Relaxed structures: F-43m AlP(110) on Fm-3m K2Pt(111)

5 cells of AlP(110) on 4 of K2Pt(111), with [001] along [10-1]; the film is strained by −3.0% and −5.0% in the plane and +2.4% along its normal. The learned potential PET-MAD placed the film on the substrate, for up to three pairs of terminations. DFT then relaxed up to 6 Å on each side of the interface, with the rest of the substrate held and the rest of the film rigid, and the same atoms of each slab alone.

The interface (50 Al, 48 K, 50 P and 24 Pt atoms), relaxed in r2SCAN+rVV10:
172
Lattice="5.2999 0 0 0 18.3595 0 0 0 60.48" pbc="T T F"
K 0.008 0.014 7.762
K 2.658 4.604 7.762
K 0.008 9.194 7.762
K 2.658 13.784 7.762
Pt 2.655 1.543 8.92
Pt 0.005 6.133 8.92
Pt 2.655 10.723 8.92
Pt 0.005 15.313 8.92
K 0.01 3.073 9.999
K 2.66 7.663 9.999
K 0.01 12.253 9.999
K 2.66 16.843 9.999
K 2.65 1.532 12.152
K 0.001 6.122 12.152
K 2.65 10.712 12.152
K 0.001 15.302 12.152
Pt 0 3.06 13.22
Pt 2.65 7.65 13.22
Pt 0 12.24 13.22
Pt 2.65 16.829 13.22
K 0 0 14.302
K 2.65 4.59 14.302
K 0 9.18 14.302
K 2.65 13.77 14.302
K 0 3.06 16.465
K 2.65 7.65 16.465
K 0 12.24 16.465
K 2.65 16.829 16.465
Pt 0 0 17.547
Pt 2.65 4.59 17.547
Pt 0 9.18 17.547
Pt 2.65 13.77 17.547
K 2.65 1.53 18.629
K 0 6.12 18.629
K 2.65 10.71 18.629
K 0 15.3 18.629
K 0 0 20.793
K 2.65 4.59 20.793
K 0 9.18 20.793
K 2.65 13.77 20.793
Pt 2.65 1.53 21.875
Pt 0 6.12 21.875
Pt 2.65 10.71 21.875
Pt 0 15.3 21.875
K 0 3.06 22.957
K 2.65 7.65 22.957
K 0 12.24 22.957
K 2.65 16.829 22.957
K 2.65 1.53 25.12
K 0 6.12 25.12
K 2.65 10.71 25.12
K 0 15.3 25.12
Pt 0 3.06 26.202
Pt 2.65 7.65 26.202
Pt 0 12.24 26.202
Pt 2.65 16.829 26.202
K 5.297 -0.001 27.297
K 2.655 4.578 27.333
K 5.292 9.183 27.302
K 2.661 13.768 27.315
K 5.295 3.074 29.503
K 2.631 7.582 29.472
K 0.026 12.332 29.484
K 2.647 16.765 29.456
Pt 5.251 9.159 30.499
Pt 5.249 18.312 30.496
Pt 2.682 4.568 30.641
Pt 2.719 13.806 30.644
K 2.605 10.712 31.449
K 2.564 1.413 31.558
K 0.034 6.149 31.83
K 0.154 15.361 31.948
P 2.227 6.437 34.415
P 2.192 13.768 34.37
P 2.174 17.446 34.423
P 2.157 2.743 34.473
P 2.152 10.107 34.514
Al 3.327 0.91 35.146
Al 3.346 4.572 35.072
Al 3.361 8.285 35.101
Al 3.324 11.952 35.134
Al 3.278 15.601 35.158
Al 1.142 6.43 36.543
Al 1.139 13.777 36.53
Al 1.108 2.746 36.587
Al 1.095 10.111 36.61
Al 1.111 17.438 36.55
P 5.001 0.91 36.717
P 5.013 4.599 36.672
P 5.014 8.255 36.701
P 5.004 11.959 36.705
P 5.003 15.599 36.683
P 2.329 2.761 38.622
P 2.321 6.423 38.611
P 2.334 10.102 38.629
P 2.313 13.778 38.61
P 2.316 17.435 38.609
Al 3.716 0.911 38.682
Al 3.738 4.597 38.661
Al 3.727 8.255 38.672
Al 3.723 11.952 38.677
Al 3.731 15.604 38.668
P 5.003 0.92 40.632
Al 1.094 2.755 40.632
P 5.003 4.592 40.632
Al 1.094 6.427 40.632
P 5.003 8.264 40.632
Al 1.094 10.099 40.632
P 5.003 11.935 40.632
Al 1.094 13.771 40.632
P 5.003 15.607 40.632
Al 1.094 17.443 40.632
Al 3.744 0.919 42.611
P 2.353 2.756 42.611
Al 3.744 4.591 42.611
P 2.353 6.428 42.611
Al 3.744 8.263 42.611
P 2.353 10.1 42.611
Al 3.744 11.935 42.611
P 2.353 13.771 42.611
Al 3.744 15.607 42.611
P 2.353 17.443 42.611
P 5.003 0.92 44.59
Al 1.094 2.755 44.59
P 5.003 4.592 44.59
Al 1.094 6.427 44.59
P 5.003 8.264 44.59
Al 1.094 10.099 44.59
P 5.003 11.935 44.59
Al 1.094 13.771 44.59
P 5.003 15.607 44.59
Al 1.094 17.443 44.59
Al 3.744 0.919 46.569
P 2.353 2.756 46.568
Al 3.744 4.591 46.569
P 2.353 6.428 46.568
Al 3.744 8.263 46.569
P 2.353 10.1 46.568
Al 3.744 11.935 46.569
P 2.353 13.771 46.568
Al 3.744 15.607 46.569
P 2.353 17.443 46.568
Al 1.07 2.757 48.513
Al 1.07 6.429 48.513
Al 1.07 10.101 48.513
Al 1.07 13.773 48.513
Al 1.07 17.445 48.513
P 4.973 0.921 48.569
P 4.973 4.593 48.569
P 4.973 8.265 48.569
P 4.973 11.937 48.569
P 4.973 15.608 48.569
P 2.353 2.755 50.481
P 2.353 6.427 50.481
P 2.353 10.099 50.481
P 2.353 13.771 50.481
P 2.353 17.443 50.481
Al 3.752 0.919 50.616
Al 3.752 4.591 50.616
Al 3.752 8.263 50.616
Al 3.752 11.935 50.616
Al 3.752 15.607 50.616
Al 0.675 2.757 52.067
Al 0.675 6.428 52.067
Al 0.675 10.1 52.067
Al 0.675 13.772 52.067
Al 0.675 17.444 52.067
P 4.823 0.919 52.723
P 4.823 4.591 52.723
P 4.823 8.263 52.723
P 4.823 11.935 52.723
P 4.823 15.607 52.723

The strained slab of F-43m AlP(110) alone (50 Al and 50 P atoms), relaxed in r2SCAN+rVV10:
100
Lattice="5.2999 0 0 0 18.3595 0 0 0 32" pbc="T T F"
P 2.176 2.755 6.852
P 2.176 6.427 6.852
P 2.176 10.099 6.852
P 2.176 13.771 6.852
P 2.176 17.442 6.852
Al 3.346 0.919 7.497
Al 3.346 4.591 7.497
Al 3.346 8.263 7.497
Al 3.346 11.935 7.497
Al 3.346 15.606 7.497
Al 1.115 2.754 8.961
Al 1.115 6.426 8.961
Al 1.115 10.098 8.961
Al 1.115 13.77 8.961
Al 1.115 17.442 8.961
P 5.009 0.918 9.097
P 5.01 4.59 9.097
P 5.009 8.262 9.097
P 5.009 11.934 9.097
P 5.009 15.606 9.097
P 2.324 2.754 11.016
P 2.324 6.426 11.016
P 2.324 10.098 11.016
P 2.324 13.77 11.016
P 2.324 17.442 11.016
Al 3.73 0.918 11.073
Al 3.73 4.59 11.073
Al 3.73 8.262 11.073
Al 3.73 11.934 11.072
Al 3.73 15.606 11.072
P 5.006 0.918 13.03
Al 1.097 2.754 13.03
P 5.006 4.59 13.03
Al 1.097 6.426 13.03
P 5.006 8.262 13.03
Al 1.097 10.097 13.03
P 5.006 11.934 13.03
Al 1.097 13.769 13.03
P 5.006 15.606 13.03
Al 1.097 17.441 13.03
Al 3.747 0.918 15.009
P 2.356 2.754 15.009
Al 3.747 4.59 15.009
P 2.356 6.426 15.009
Al 3.747 8.261 15.009
P 2.356 10.098 15.009
Al 3.747 11.933 15.009
P 2.356 13.77 15.009
Al 3.747 15.605 15.009
P 2.356 17.442 15.009
P 5.006 0.918 16.988
Al 1.097 2.754 16.988
P 5.006 4.59 16.988
Al 1.097 6.426 16.988
P 5.006 8.262 16.988
Al 1.097 10.097 16.988
P 5.006 11.934 16.988
Al 1.097 13.769 16.988
P 5.006 15.606 16.988
Al 1.097 17.441 16.988
Al 3.747 0.918 18.967
P 2.356 2.754 18.966
Al 3.747 4.59 18.967
P 2.356 6.426 18.966
Al 3.747 8.261 18.967
P 2.356 10.098 18.966
Al 3.747 11.933 18.967
P 2.356 13.77 18.966
Al 3.747 15.605 18.967
P 2.356 17.442 18.966
Al 1.074 2.755 20.911
Al 1.074 6.427 20.911
Al 1.074 10.099 20.911
Al 1.074 13.771 20.911
Al 1.074 17.443 20.911
P 4.976 0.919 20.967
P 4.976 4.591 20.967
P 4.976 8.263 20.967
P 4.976 11.935 20.967
P 4.976 15.607 20.967
P 2.357 2.754 22.879
P 2.357 6.426 22.879
P 2.357 10.098 22.879
P 2.357 13.77 22.879
P 2.357 17.441 22.879
Al 3.755 0.918 23.014
Al 3.755 4.59 23.014
Al 3.755 8.261 23.014
Al 3.755 11.933 23.014
Al 3.755 15.605 23.014
Al 0.679 2.755 24.465
Al 0.679 6.427 24.465
Al 0.679 10.099 24.465
Al 0.679 13.771 24.465
Al 0.679 17.442 24.465
P 4.826 0.918 25.121
P 4.826 4.59 25.121
P 4.826 8.261 25.121
P 4.826 11.933 25.121
P 4.826 15.605 25.121
